Relaxed crystal structures

Sr8As5Br (I-4), relaxed in r2SCAN+rVV10:
{"group": "I-4", "cell": {"a": 9.464, "c": 9.427}, "sites": [["Sr", "8g", 0.0698, 0.3106, 0.9314], ["Sr", "8g", 0.0731, 0.1697, 0.307], ["As", "2a", 0, 0, 0], ["As", "8g", 0.1328, 0.248, 0.6198], ["Br", "2c", 0, 0.5, 0.25]]}

Sr4BiSbTe (I212121), relaxed in r2SCAN+rVV10:
{"group": "I2_12_12_1", "cell": {"a": 10, "b": 10.008, "c": 9.988}, "sites": [["Sr", "8d", 0.0721, 0.0743, 0.0677], ["Sr", "8d", 0.322, 0.3248, 0.317], ["Bi", "4a", 0.369, 0, 0.25], ["Sb", "4b", 0.25, 0.3812, 0], ["Te", "4c", 0, 0.25, 0.3748]]}

Sr8BiSb3Se2 (C2), relaxed in r2SCAN+rVV10:
{"group": "I2", "cell": {"a": 9.778, "b": 9.782, "c": 9.894, "beta": 89.86}, "sites": [["Sr", "4c", 0.823, 0.316, 0.5698], ["Sr", "4c", 0.6793, 0.6857, 0.5695], ["Sr", "4c", 0.0676, 0.9293, 0.6776], ["Sr", "4c", 0.4341, 0.0705, 0.6814], ["Bi", "2a", 0, 0.8722, 0], ["Sb", "2b", 0, 0.629, 0.5], ["Sb", "4c", 0.1207, 0.2499, 0.7501], ["Se", "4c", 0.7506, 0.0002, 0.6233]]}

Sr8Sb4SeS (I-4), relaxed in r2SCAN+rVV10:
{"group": "I-4", "cell": {"a": 9.699, "c": 9.87}, "sites": [["Sr", "8g", 0.069, 0.3101, 0.9463], ["Sr", "8g", 0.0724, 0.1836, 0.3062], ["Sb", "8g", 0.1282, 0.2498, 0.6257], ["S", "2a", 0, 0, 0], ["Se", "2c", 0, 0.5, 0.25]]}

Sr4Sb2Se (Pbam), relaxed in r2SCAN+rVV10:
{"group": "Pbam", "cell": {"a": 8.228, "b": 13.072, "c": 4.854}, "sites": [["Sr", "4h", 0.2425, 0.0493, 0.5], ["Sr", "4g", 0.3607, 0.2878, 0], ["Sb", "4h", 0.0875, 0.3153, 0.5], ["Se", "2a", 0, 0, 0]]}

Sr4Sb2Se (Cc), relaxed in r2SCAN+rVV10:
{"group": "Cc", "cell": {"a": 9.764, "b": 13.892, "c": 8.484, "beta": 125.35}, "sites": [["Sr", "4a", 0, -0.0105, 0.14], ["Sr", "4a", 0.6092, 0.2456, 0.3673], ["Sr", "4a", 0.8134, 0.6787, 0.5051], ["Sr", "4a", 0.5701, 0.0692, 0.0019], ["Se", "4a", 0.9382, 0.1948, 0.3859], ["Sb", "4a", 0.3088, 0.0627, 0.1252], ["Sb", "4a", 0.7523, 0.8756, 0.262]]}
